Relaxed structures: P2/c ZnWO4(110) on P3121 Se(10-10)

3 cells of ZnWO4(110) on 5 of Se(10-10), with [001] along [0001]; the film is strained by +2.5% and −2.3% in the plane and +0.4% along its normal. The learned potential PET-MAD placed the film on the substrate, for up to three pairs of terminations. DFT then relaxed up to 6 Å on each side of the interface, with the rest of the substrate held and the rest of the film rigid, and the same atoms of each slab alone.

The interface (120 O, 90 Se, 30 W and 30 Zn atoms), relaxed in r2SCAN+rVV10:
270
Lattice="0 5.0312 0 -21.5598 0 0 0 0 56" pbc="T T F"
Se -18.958 4.926 7.172
Se -14.646 4.926 7.172
Se -10.334 4.926 7.172
Se -6.022 4.926 7.172
Se -1.71 4.926 7.172
Se -20.375 1.598 7.951
Se -16.063 1.598 7.951
Se -11.751 1.598 7.951
Se -7.439 1.598 7.951
Se -3.127 1.598 7.951
Se -18.94 3.26 8.867
Se -14.628 3.26 8.867
Se -10.316 3.26 8.867
Se -6.005 3.26 8.867
Se -1.692 3.26 8.867
Se -21.104 5.018 11.051
Se -16.792 5.018 11.051
Se -12.48 5.018 11.051
Se -8.168 5.018 11.051
Se -3.856 5.018 11.051
Se -18.23 1.677 11.896
Se -13.918 1.677 11.896
Se -9.606 1.677 11.896
Se -5.294 1.677 11.896
Se -0.982 1.677 11.896
Se -21.069 3.354 12.747
Se -16.757 3.354 12.747
Se -12.445 3.354 12.747
Se -8.133 3.354 12.747
Se -3.821 3.354 12.747
Se -18.913 0 14.78
Se -14.601 0 14.78
Se -10.289 0 14.78
Se -5.977 0 14.78
Se -1.665 0 14.78
Se -20.386 1.677 15.63
Se -16.074 1.677 15.63
Se -11.762 1.677 15.63
Se -7.45 1.677 15.63
Se -3.138 1.677 15.63
Se -18.913 3.354 16.481
Se -14.601 3.354 16.481
Se -10.289 3.354 16.481
Se -5.977 3.354 16.481
Se -1.665 3.354 16.481
Se -21.069 0 18.514
Se -16.757 0 18.514
Se -12.445 0 18.514
Se -8.133 0 18.514
Se -3.821 0 18.514
Se -18.23 1.677 19.365
Se -13.918 1.677 19.365
Se -9.606 1.677 19.365
Se -5.294 1.677 19.365
Se -0.982 1.677 19.365
Se -21.069 3.354 20.215
Se -16.757 3.354 20.215
Se -12.445 3.354 20.215
Se -8.133 3.354 20.215
Se -3.821 3.354 20.215
Se -18.913 0 22.248
Se -14.601 0 22.248
Se -10.289 0 22.248
Se -5.977 0 22.248
Se -1.665 0 22.248
Se -11.78 1.648 23.098
Se -20.412 1.654 23.096
Se -7.473 1.673 23.07
Se -15.995 1.68 23.213
Se -3.11 1.682 23.152
Se -18.943 3.349 23.921
Se -14.465 3.354 23.924
Se -10.361 3.365 23.957
Se -6.025 3.352 23.955
Se -1.665 3.377 23.964
Se -8.261 5.011 25.883
Se -16.803 4.712 26.151
Se -4.072 4.97 26.192
Se -18.454 1.361 26.283
Se -9.765 1.647 26.673
Se -5.602 1.605 26.912
Se -21.455 2.329 27.353
Se -13.263 0.074 27.531
Se -8.477 3.363 27.601
Se -17.541 3.046 27.652
Se -4.267 3.305 27.865
Se -1.014 4.001 28.43
Se -20.831 0.559 28.897
Se -14.209 1.804 28.864
Se -12.487 3.487 29.008
O -10.602 0.426 29.516
O -3.35 0.44 29.496
O -17.726 0.466 29.523
O -16.546 2.634 30.744
O -9.37 2.622 30.709
O -2.282 2.613 30.759
W -17.509 1.113 31.089
W -10.3 1.095 31.056
W -3.194 1.073 31.074
O -8.452 0.203 31.422
Zn -21.186 1.197 31.36
Zn -13.955 1.2 31.406
O -4.916 1.757 31.366
O -19.178 1.857 31.421
O -15.664 0.196 31.477
O -1.373 0.188 31.499
O -11.966 1.813 31.455
Zn -6.798 1.17 31.576
O -14.337 2.985 32.247
O -7.157 3.015 32.216
O -0.021 2.964 32.194
O -17.865 4.505 32.21
O -10.654 4.483 32.192
O -3.552 4.471 32.207
W -16.05 3.609 32.535
W -8.884 3.595 32.529
W -1.722 3.586 32.541
Zn -19.526 3.491 32.596
Zn -12.345 3.498 32.599
Zn -5.169 3.456 32.59
O -9.684 2.042 33.121
O -16.909 2.065 33.129
O -2.597 2.051 33.135
O -20.508 0.293 33.193
O -13.292 0.298 33.208
O -6.121 0.274 33.261
O -8.688 4.351 34.141
O -15.87 4.347 34.165
O -1.514 4.327 34.162
O -19.461 2.583 34.359
O -12.256 2.584 34.363
O -5.089 2.587 34.367
W -20.401 0.999 34.839
Zn -16.79 1.041 34.838
Zn -2.41 1.037 34.844
W -13.211 1.005 34.854
Zn -9.6 1.04 34.862
W -6.027 1.012 34.888
O -18.535 0.074 35.123
O -11.339 0.073 35.13
O -4.155 0.078 35.146
O -14.804 1.781 35.071
O -7.629 1.786 35.083
O -0.439 1.774 35.067
O -20.738 4.458 35.904
O -13.551 4.458 35.904
O -6.365 4.458 35.904
O -17.253 2.774 35.959
O -10.066 2.774 35.959
O -2.88 2.774 35.959
W -18.866 3.532 36.185
Zn -15.298 3.503 36.171
W -11.679 3.532 36.185
Zn -8.111 3.503 36.171
W -4.492 3.532 36.185
Zn -0.925 3.503 36.171
O -19.805 1.953 36.685
O -12.618 1.953 36.685
O -5.432 1.953 36.685
O -16.198 0.264 36.84
O -9.011 0.264 36.84
O -1.824 0.264 36.84
O -18.776 4.256 37.813
O -11.589 4.256 37.813
O -4.402 4.256 37.813
O -15.166 2.56 37.971
O -7.98 2.56 37.971
O -0.793 2.56 37.971
Zn -19.677 1.012 38.486
W -16.108 0.981 38.472
Zn -12.491 1.012 38.486
W -8.922 0.981 38.472
Zn -5.304 1.012 38.486
W -1.735 0.981 38.472
O -17.718 1.745 38.696
O -10.531 1.745 38.696
O -3.345 1.745 38.696
O -21.424 0.055 38.75
O -14.237 0.055 38.75
O -7.051 0.055 38.75
O -16.438 4.434 39.523
O -9.251 4.434 39.523
O -2.065 4.434 39.523
O -20.14 2.75 39.579
O -12.953 2.75 39.579
O -5.766 2.75 39.579
Zn -18.184 3.479 39.791
W -14.565 3.508 39.804
Zn -10.998 3.479 39.791
W -7.379 3.508 39.804
Zn -3.811 3.479 39.791
W -0.192 3.508 39.804
O -15.505 1.929 40.304
O -8.318 1.929 40.304
O -1.131 1.929 40.304
O -19.084 0.24 40.46
O -11.897 0.24 40.46
O -4.711 0.24 40.46
O -14.476 4.232 41.433
O -7.289 4.232 41.433
O -0.102 4.232 41.433
O -18.053 2.536 41.59
O -10.866 2.536 41.59
O -3.68 2.536 41.59
W -18.995 0.957 42.091
Zn -15.377 0.988 42.106
W -11.808 0.957 42.091
Zn -8.191 0.988 42.106
W -4.622 0.957 42.091
Zn -1.004 0.988 42.106
O -20.604 1.721 42.315
O -13.418 1.721 42.315
O -6.231 1.721 42.315
O -17.124 0.031 42.37
O -9.937 0.031 42.37
O -2.75 0.031 42.37
O -19.33 4.411 43.124
O -12.144 4.411 43.124
O -4.957 4.411 43.124
O -15.86 2.709 43.196
O -8.673 2.709 43.196
O -1.486 2.709 43.196
Zn -21.073 3.442 43.442
Zn -13.886 3.442 43.442
Zn -6.699 3.442 43.442
W -17.461 3.48 43.393
W -10.274 3.48 43.393
W -3.088 3.48 43.393
O -18.399 1.903 43.915
O -11.212 1.903 43.915
O -4.026 1.903 43.915
O -14.765 0.131 44.147
O -7.578 0.131 44.147
O -0.391 0.131 44.147
O -17.375 4.224 45.022
O -10.189 4.224 45.022
O -3.002 4.224 45.022
O -20.923 2.415 45.145
O -13.736 2.415 45.145
O -6.55 2.415 45.145
Zn -18.326 1.037 45.702
Zn -11.139 1.037 45.702
Zn -3.953 1.037 45.702
W -14.559 0.881 45.77
W -7.372 0.881 45.77
W -0.185 0.881 45.77
O -16.289 1.468 46.069
O -9.102 1.468 46.069
O -1.915 1.468 46.069
O -19.958 5.021 46.107
O -12.771 5.021 46.107
O -5.585 5.021 46.107
Zn -16.646 3.313 46.668
Zn -9.46 3.313 46.668
Zn -2.273 3.313 46.668
O -18.561 2.705 46.888
O -11.374 2.705 46.888
O -4.187 2.705 46.888
O -14.974 4.266 46.855
O -7.788 4.266 46.855
O -0.601 4.266 46.855
W -20.279 3.396 47.268
W -13.092 3.396 47.268
W -5.906 3.396 47.268
O -21.212 1.861 47.551
O -14.025 1.861 47.551
O -6.839 1.861 47.551
O -20.035 4.045 48.809
O -12.848 4.045 48.809
O -5.662 4.045 48.809

The strained slab of P2/c ZnWO4(110) alone (120 O, 30 W and 30 Zn atoms), relaxed in r2SCAN+rVV10:
180
Lattice="0 5.0312 0 -21.5598 0 0 0 0 33.6" pbc="T T F"
O -17.821 0.425 7.13
O -10.634 0.426 7.13
O -3.447 0.426 7.13
O -16.657 2.625 8.377
O -9.47 2.625 8.377
O -2.283 2.626 8.377
W -17.584 1.087 8.667
W -10.397 1.087 8.667
W -3.21 1.087 8.667
O -19.302 1.77 9.04
O -12.115 1.77 9.04
O -4.929 1.77 9.04
O -15.713 0.214 9.084
O -8.526 0.214 9.084
O -1.34 0.214 9.084
Zn -21.223 1.17 9.255
Zn -14.036 1.17 9.255
Zn -6.849 1.17 9.255
O -17.915 4.488 9.834
O -10.729 4.488 9.834
O -3.542 4.488 9.834
O -14.4 3.011 9.867
O -7.214 3.011 9.867
O -0.027 3.011 9.867
Zn -19.553 3.447 10.235
Zn -12.366 3.448 10.234
Zn -5.18 3.448 10.235
W -16.132 3.597 10.167
W -8.945 3.597 10.167
W -1.759 3.597 10.167
O -16.95 2.062 10.786
O -9.764 2.062 10.786
O -2.577 2.062 10.787
O -20.503 0.256 10.915
O -13.316 0.256 10.915
O -6.13 0.256 10.915
O -15.917 4.351 11.787
O -8.73 4.352 11.786
O -1.544 4.351 11.787
O -19.472 2.576 12.023
O -12.286 2.576 12.023
O -5.099 2.576 12.023
W -20.413 1 12.543
Zn -16.804 1.034 12.493
W -13.227 1 12.543
Zn -9.617 1.034 12.493
W -6.04 1 12.543
Zn -2.431 1.034 12.493
O -14.827 1.776 12.737
O -7.64 1.776 12.737
O -0.454 1.776 12.737
O -18.542 0.068 12.808
O -11.356 0.068 12.808
O -4.169 0.068 12.808
O -17.267 2.764 13.624
O -10.08 2.764 13.624
O -2.894 2.764 13.624
O -20.752 4.448 13.568
O -13.565 4.448 13.568
O -6.379 4.448 13.568
W -18.879 3.523 13.85
Zn -15.312 3.494 13.836
W -11.693 3.523 13.85
Zn -8.125 3.494 13.836
W -4.506 3.523 13.85
Zn -0.938 3.494 13.836
O -19.819 1.943 14.35
O -12.632 1.943 14.35
O -5.445 1.943 14.35
O -16.211 0.254 14.505
O -9.025 0.254 14.505
O -1.838 0.254 14.505
O -18.789 4.246 15.478
O -11.603 4.246 15.478
O -4.416 4.246 15.478
O -15.18 2.55 15.635
O -7.994 2.55 15.635
O -0.807 2.55 15.635
W -16.122 0.971 16.136
W -8.936 0.971 16.136
W -1.749 0.971 16.136
Zn -19.691 1.002 16.151
Zn -12.505 1.002 16.151
Zn -5.318 1.002 16.151
O -21.438 0.045 16.415
O -14.251 0.045 16.415
O -7.064 0.045 16.415
O -17.732 1.736 16.36
O -10.545 1.736 16.36
O -3.358 1.736 16.36
O -20.153 2.74 17.243
O -12.967 2.74 17.243
O -5.78 2.74 17.243
O -16.452 4.424 17.188
O -9.265 4.424 17.188
O -2.078 4.424 17.188
Zn -18.198 3.47 17.455
W -14.579 3.499 17.469
Zn -11.011 3.47 17.455
W -7.393 3.499 17.469
Zn -3.825 3.47 17.455
W -0.206 3.499 17.469
O -15.518 1.919 17.969
O -8.332 1.919 17.969
O -1.145 1.919 17.969
O -19.098 0.23 18.124
O -11.911 0.23 18.124
O -4.725 0.23 18.124
O -14.489 4.222 19.097
O -7.303 4.222 19.097
O -0.116 4.222 19.097
O -18.067 2.526 19.255
O -10.88 2.526 19.255
O -3.693 2.526 19.255
W -19.009 0.947 19.756
W -11.822 0.947 19.756
W -4.636 0.947 19.756
Zn -15.391 0.978 19.77
Zn -8.204 0.978 19.77
Zn -1.018 0.978 19.77
O -17.137 0.021 20.034
O -9.951 0.021 20.034
O -2.764 0.021 20.034
O -20.618 1.712 19.98
O -13.432 1.712 19.98
O -6.245 1.712 19.98
O -19.344 4.401 20.789
O -12.158 4.401 20.789
O -4.971 4.401 20.789
O -15.873 2.7 20.86
O -8.687 2.7 20.86
O -1.5 2.7 20.86
Zn -21.087 3.432 21.107
Zn -13.9 3.432 21.107
Zn -6.713 3.432 21.107
W -17.475 3.47 21.057
W -10.288 3.47 21.057
W -3.102 3.47 21.057
O -18.413 1.894 21.58
O -11.226 1.894 21.58
O -4.04 1.894 21.58
O -14.778 0.121 21.811
O -7.592 0.121 21.811
O -0.405 0.121 21.811
O -17.389 4.215 22.687
O -10.203 4.215 22.687
O -3.016 4.215 22.687
O -20.937 2.405 22.81
O -13.75 2.405 22.81
O -6.564 2.405 22.81
W -14.572 0.872 23.434
W -7.386 0.872 23.434
W -0.199 0.872 23.434
Zn -18.34 1.027 23.367
Zn -11.153 1.027 23.367
Zn -3.966 1.027 23.367
O -16.302 1.458 23.733
O -9.116 1.458 23.733
O -1.929 1.458 23.733
O -19.972 5.011 23.772
O -12.785 5.011 23.772
O -5.598 5.011 23.772
Zn -16.66 3.303 24.333
Zn -9.473 3.303 24.333
Zn -2.287 3.303 24.333
O -14.988 4.257 24.52
O -7.801 4.257 24.52
O -0.615 4.257 24.52
O -18.574 2.695 24.553
O -11.388 2.695 24.553
O -4.201 2.695 24.553
W -20.293 3.386 24.933
W -13.106 3.386 24.933
W -5.919 3.386 24.933
O -21.226 1.851 25.216
O -14.039 1.851 25.216
O -6.853 1.851 25.216
O -20.049 4.036 26.474
O -12.862 4.036 26.474
O -5.676 4.036 26.474

The interface (120 O, 90 Se, 30 W and 30 Zn atoms), relaxed in r2SCAN+rVV10:
270
Lattice="0 5.0312 0 -21.5598 0 0 0 0 53.76" pbc="T T F"
Se -18.958 4.926 6.543
Se -14.646 4.926 6.543
Se -10.334 4.926 6.543
Se -6.022 4.926 6.543
Se -1.71 4.926 6.543
Se -20.375 1.598 7.322
Se -16.063 1.598 7.322
Se -11.751 1.598 7.322
Se -7.439 1.598 7.322
Se -3.127 1.598 7.322
Se -18.94 3.26 8.238
Se -14.628 3.26 8.238
Se -10.316 3.26 8.238
Se -6.005 3.26 8.238
Se -1.692 3.26 8.238
Se -21.104 5.018 10.422
Se -16.792 5.018 10.422
Se -12.48 5.018 10.422
Se -8.168 5.018 10.422
Se -3.856 5.018 10.422
Se -18.23 1.677 11.267
Se -13.918 1.677 11.267
Se -9.606 1.677 11.267
Se -5.294 1.677 11.267
Se -0.982 1.677 11.267
Se -21.069 3.354 12.118
Se -16.757 3.354 12.118
Se -12.445 3.354 12.118
Se -8.133 3.354 12.118
Se -3.821 3.354 12.118
Se -18.913 0 14.15
Se -14.601 0 14.15
Se -10.289 0 14.15
Se -5.977 0 14.15
Se -1.665 0 14.15
Se -20.386 1.677 15.001
Se -16.074 1.677 15.001
Se -11.762 1.677 15.001
Se -7.45 1.677 15.001
Se -3.138 1.677 15.001
Se -18.913 3.354 15.852
Se -14.601 3.354 15.852
Se -10.289 3.354 15.852
Se -5.977 3.354 15.852
Se -1.665 3.354 15.852
Se -21.069 0 17.885
Se -16.757 0 17.885
Se -12.445 0 17.885
Se -8.133 0 17.885
Se -3.821 0 17.885
Se -18.23 1.677 18.735
Se -13.918 1.677 18.735
Se -9.606 1.677 18.735
Se -5.294 1.677 18.735
Se -0.982 1.677 18.735
Se -21.069 3.354 19.586
Se -16.757 3.354 19.586
Se -12.445 3.354 19.586
Se -8.133 3.354 19.586
Se -3.821 3.354 19.586
Se -18.913 0 21.619
Se -14.601 0 21.619
Se -10.289 0 21.619
Se -5.977 0 21.619
Se -1.665 0 21.619
Se -16.086 1.676 22.446
Se -3.16 1.684 22.422
Se -20.397 1.651 22.499
Se -7.434 1.684 22.495
Se -11.714 1.676 22.552
Se -14.589 3.333 23.298
Se -18.948 3.353 23.329
Se -10.216 3.364 23.32
Se -5.973 3.375 23.336
Se -1.747 3.368 23.327
Se -16.756 4.96 25.188
Se -3.854 0.223 25.42
Se -8.07 0.139 25.487
Se -12.493 4.85 25.486
Se -21.226 4.767 26.011
Se -14.087 1.495 26.108
Se -18.202 1.602 26.058
Se -9.573 1.813 26.227
Se -5.266 1.897 26.349
Se -16.816 3.3 26.913
Se -12.793 3.182 27.138
Se -3.788 3.589 27.109
Se -0.838 1.472 27.171
Se -8.21 3.501 27.194
Se -20.789 3.178 27.66
O -19.564 0.573 28.695
O -13.052 0.463 29.085
O -3.225 1.082 29.128
O -6.273 0.207 29.193
O -16.726 0.999 29.23
O -9.964 1.015 29.266
Zn -14.909 0.705 29.76
Zn -8.104 0.653 29.79
Zn -1.392 0.847 29.802
W -4.636 0.307 29.945
W -18.324 0.453 29.9
W -11.494 0.405 29.988
O -18.159 3.766 30.295
O -0.221 2.287 30.402
O -7.391 2.414 30.398
O -14.401 2.484 30.425
O -4.017 3.747 30.375
O -11.139 3.757 30.365
O -18.967 1.298 31.381
O -1.222 4.666 31.414
O -4.819 1.236 31.452
O -11.845 1.271 31.501
O -15.462 4.727 31.521
O -8.392 4.676 31.524
W -14.598 3.121 32.049
W -7.479 3.08 32.022
W -0.275 3.098 31.975
Zn -18.234 3.044 32.128
Zn -3.917 3.015 32.196
Zn -11.064 3.054 32.219
O -20.227 3.836 32.214
O -2.14 2.129 32.299
O -16.429 2.184 32.342
O -5.863 3.822 32.305
O -9.297 2.152 32.354
O -12.986 3.852 32.368
O -21.478 1.503 33.056
O -14.251 1.524 33.122
O -7.1 1.494 33.094
O -10.539 4.831 33.21
O -17.707 4.851 33.157
O -3.363 4.852 33.177
Zn -19.695 0.558 33.284
Zn -12.545 0.547 33.399
Zn -5.385 0.519 33.381
W -16.103 0.597 33.408
W -8.937 0.57 33.424
W -1.758 0.589 33.405
O -0.842 4.026 33.832
O -8.012 4.033 33.906
O -15.19 4.06 33.916
O -18.819 2.335 34.063
O -11.608 2.305 34.087
O -4.44 2.317 34.074
O -16.256 1.324 35.025
O -9.069 1.324 35.025
O -1.882 1.324 35.025
O -19.865 4.659 35.182
O -12.678 4.659 35.182
O -5.492 4.659 35.182
W -18.923 3.08 35.683
Zn -15.354 3.111 35.698
W -11.736 3.08 35.683
Zn -8.167 3.111 35.698
W -4.55 3.08 35.683
Zn -0.981 3.111 35.698
O -17.313 3.845 35.907
O -10.127 3.845 35.907
O -2.94 3.845 35.907
O -20.794 2.154 35.962
O -13.607 2.154 35.962
O -6.421 2.154 35.962
O -18.593 1.502 36.734
O -11.407 1.502 36.734
O -4.22 1.502 36.734
O -14.892 4.849 36.79
O -7.705 4.849 36.79
O -0.519 4.849 36.79
Zn -16.847 0.547 37.002
Zn -9.66 0.547 37.002
Zn -2.474 0.547 37.002
W -20.466 0.576 37.016
W -13.279 0.576 37.016
W -6.093 0.576 37.016
O -19.527 4.028 37.516
O -12.34 4.028 37.516
O -5.153 4.028 37.516
O -15.947 2.339 37.671
O -8.76 2.339 37.671
O -1.574 2.339 37.671
O -20.556 1.3 38.644
O -13.369 1.3 38.644
O -6.183 1.3 38.644
O -16.978 4.635 38.801
O -9.792 4.635 38.801
O -2.605 4.635 38.801
Zn -19.654 3.087 39.317
W -16.036 3.056 39.303
Zn -12.467 3.087 39.317
W -8.85 3.056 39.303
Zn -5.281 3.087 39.317
W -1.663 3.056 39.303
O -14.427 3.821 39.527
O -7.24 3.821 39.527
O -0.054 3.821 39.527
O -17.908 2.13 39.581
O -10.721 2.13 39.581
O -3.534 2.13 39.581
O -15.707 1.478 40.354
O -8.52 1.478 40.354
O -1.334 1.478 40.354
O -19.192 4.825 40.41
O -12.005 4.825 40.41
O -4.819 4.825 40.41
Zn -21.147 0.523 40.621
Zn -13.961 0.523 40.621
Zn -6.774 0.523 40.621
W -17.579 0.552 40.635
W -10.393 0.552 40.635
W -3.206 0.552 40.635
O -16.64 4.004 41.135
O -9.453 4.004 41.135
O -2.267 4.004 41.135
O -20.247 2.315 41.291
O -13.061 2.315 41.291
O -5.874 2.315 41.291
O -17.685 1.31 42.244
O -10.498 1.31 42.244
O -3.312 1.31 42.244
O -21.295 4.617 42.428
O -14.109 4.617 42.428
O -6.922 4.617 42.428
W -20.375 3.044 42.909
W -13.188 3.044 42.909
W -6.002 3.044 42.909
Zn -16.77 3.092 42.958
Zn -9.583 3.092 42.958
Zn -2.396 3.092 42.958
O -18.777 3.82 43.142
O -11.59 3.82 43.142
O -4.404 3.82 43.142
O -15.034 2.125 43.244
O -7.847 2.125 43.244
O -0.661 2.125 43.244
O -20.022 1.458 43.964
O -12.835 1.458 43.964
O -5.649 1.458 43.964
O -16.281 4.832 43.995
O -9.095 4.832 43.995
O -1.908 4.832 43.995
Zn -18.233 0.596 44.145
Zn -11.046 0.596 44.145
Zn -3.86 0.596 44.145
W -14.671 0.524 44.298
W -7.484 0.524 44.298
W -0.298 0.524 44.298
O -17.453 2.377 44.848
O -10.266 2.377 44.848
O -3.079 2.377 44.848
O -20.963 3.953 44.826
O -13.776 3.953 44.826
O -6.59 3.953 44.826
O -14.748 1.186 45.928
O -7.562 1.186 45.928
O -0.375 1.186 45.928
O -18.091 4.925 45.979
O -10.905 4.925 45.979
O -3.718 4.925 45.979
W -17.74 3.252 46.381
W -10.554 3.252 46.381
W -3.367 3.252 46.381
Zn -21.254 2.906 46.524
Zn -14.067 2.906 46.524
Zn -6.881 2.906 46.524
O -19.32 2.714 47.102
O -12.134 2.714 47.102
O -4.947 2.714 47.102
O -16.133 3.22 47.188
O -8.946 3.22 47.188
O -1.76 3.22 47.188

The strained slab of P2/c ZnWO4(110) alone (120 O, 30 W and 30 Zn atoms), relaxed in r2SCAN+rVV10:
180
Lattice="0 5.0312 0 -21.5598 0 0 0 0 32" pbc="T T F"
O -19.455 0.66 6.698
O -13.07 0.333 7.15
O -3.257 1.057 7.237
O -6.276 0.228 7.263
O -9.966 0.916 7.253
O -16.677 1.017 7.376
Zn -14.888 0.666 7.855
Zn -8.129 0.682 7.888
W -11.498 0.335 8.023
W -18.314 0.505 7.962
W -4.674 0.306 8.068
Zn -1.685 1.058 8.326
O -18.182 3.808 8.36
O -0.251 2.336 8.495
O -14.339 2.438 8.535
O -7.405 2.417 8.504
O -11.118 3.706 8.45
O -4.064 3.729 8.456
O -11.817 1.218 9.535
O -18.998 1.332 9.476
O -4.841 1.223 9.582
O -1.255 4.642 9.614
O -15.435 4.689 9.628
O -8.389 4.683 9.623
W -14.584 3.089 10.14
W -7.491 3.08 10.13
W -0.23 3.088 10.103
Zn -18.185 3.047 10.155
O -2.177 2.036 10.319
Zn -11.088 3.012 10.3
Zn -3.935 3.007 10.299
O -20.215 3.859 10.315
O -16.401 2.163 10.438
O -5.869 3.816 10.408
O -9.304 2.147 10.456
O -12.968 3.819 10.479
O -21.494 1.505 11.165
O -14.234 1.491 11.229
O -7.106 1.496 11.2
O -17.684 4.834 11.237
Zn -19.634 0.584 11.348
O -10.543 4.819 11.307
O -3.387 4.821 11.312
Zn -12.538 0.516 11.486
Zn -5.411 0.51 11.501
W -1.776 0.539 11.52
W -16.078 0.572 11.514
W -8.949 0.562 11.521
O -15.175 4.04 12.029
O -8.015 4.026 12.004
O -0.861 3.979 11.952
O -18.811 2.33 12.162
O -11.599 2.283 12.191
O -4.432 2.301 12.176
O -16.25 1.306 13.127
O -9.064 1.306 13.127
O -1.877 1.306 13.127
O -19.86 4.641 13.284
O -12.673 4.641 13.284
O -5.486 4.641 13.284
W -18.918 3.062 13.786
Zn -15.348 3.093 13.8
W -11.731 3.062 13.786
Zn -8.162 3.093 13.8
W -4.544 3.062 13.786
Zn -0.975 3.093 13.8
O -17.308 3.827 14.01
O -10.121 3.827 14.01
O -2.935 3.827 14.01
O -20.789 2.136 14.064
O -13.602 2.136 14.064
O -6.415 2.136 14.064
O -18.588 1.484 14.837
O -11.402 1.484 14.837
O -4.215 1.484 14.837
O -14.886 4.831 14.893
O -7.7 4.831 14.893
O -0.513 4.831 14.893
Zn -16.842 0.529 15.104
Zn -9.655 0.529 15.104
Zn -2.468 0.529 15.104
W -20.46 0.558 15.118
W -13.274 0.558 15.118
W -6.087 0.558 15.118
O -19.521 4.01 15.618
O -12.335 4.01 15.618
O -5.148 4.01 15.618
O -15.942 2.321 15.774
O -8.755 2.321 15.774
O -1.569 2.321 15.774
O -20.55 1.282 16.747
O -13.364 1.282 16.747
O -6.177 1.282 16.747
O -16.973 4.617 16.904
O -9.787 4.617 16.904
O -2.6 4.617 16.904
W -16.031 3.038 17.405
W -8.845 3.038 17.405
W -1.658 3.038 17.405
Zn -19.649 3.069 17.42
Zn -12.462 3.069 17.42
Zn -5.276 3.069 17.42
O -14.422 3.803 17.629
O -7.235 3.803 17.629
O -0.048 3.803 17.629
O -17.902 2.112 17.684
O -10.716 2.112 17.684
O -3.529 2.112 17.684
O -15.702 1.46 18.456
O -8.515 1.46 18.456
O -1.328 1.46 18.456
O -19.187 4.807 18.512
O -12 4.807 18.512
O -4.813 4.807 18.512
Zn -21.142 0.505 18.724
W -17.574 0.534 18.738
Zn -13.955 0.505 18.724
W -10.387 0.534 18.738
Zn -6.769 0.505 18.724
W -3.201 0.534 18.738
O -16.635 3.986 19.238
O -9.448 3.986 19.238
O -2.262 3.986 19.238
O -20.242 2.297 19.393
O -13.055 2.297 19.393
O -5.869 2.297 19.393
O -17.68 1.292 20.346
O -10.493 1.292 20.346
O -3.306 1.292 20.346
O -21.29 4.599 20.531
O -14.104 4.599 20.531
O -6.917 4.599 20.531
W -20.37 3.026 21.011
W -13.183 3.026 21.011
W -5.996 3.026 21.011
Zn -16.764 3.074 21.061
Zn -9.578 3.074 21.061
Zn -2.391 3.074 21.061
O -18.772 3.802 21.244
O -11.585 3.802 21.244
O -4.398 3.802 21.244
O -15.028 2.107 21.347
O -7.842 2.107 21.347
O -0.655 2.107 21.347
O -20.016 1.44 22.067
O -12.83 1.44 22.067
O -5.643 1.44 22.067
O -16.276 4.814 22.097
O -9.089 4.814 22.097
O -1.903 4.814 22.097
Zn -18.227 0.578 22.248
Zn -11.041 0.578 22.248
Zn -3.854 0.578 22.248
W -14.665 0.506 22.4
W -7.479 0.506 22.4
W -0.292 0.506 22.4
O -20.957 3.935 22.928
O -13.771 3.935 22.928
O -6.584 3.935 22.928
O -17.447 2.359 22.95
O -10.261 2.359 22.95
O -3.074 2.359 22.95
O -14.743 1.169 24.031
O -7.556 1.169 24.031
O -0.37 1.169 24.031
O -18.086 4.907 24.081
O -10.899 4.907 24.081
O -3.713 4.907 24.081
W -17.735 3.235 24.484
W -10.548 3.235 24.484
W -3.362 3.235 24.484
Zn -21.249 2.888 24.627
Zn -14.062 2.888 24.627
Zn -6.876 2.888 24.627
O -19.315 2.696 25.204
O -12.128 2.696 25.204
O -4.942 2.696 25.204
O -16.127 3.201 25.29
O -8.941 3.201 25.29
O -1.754 3.201 25.29
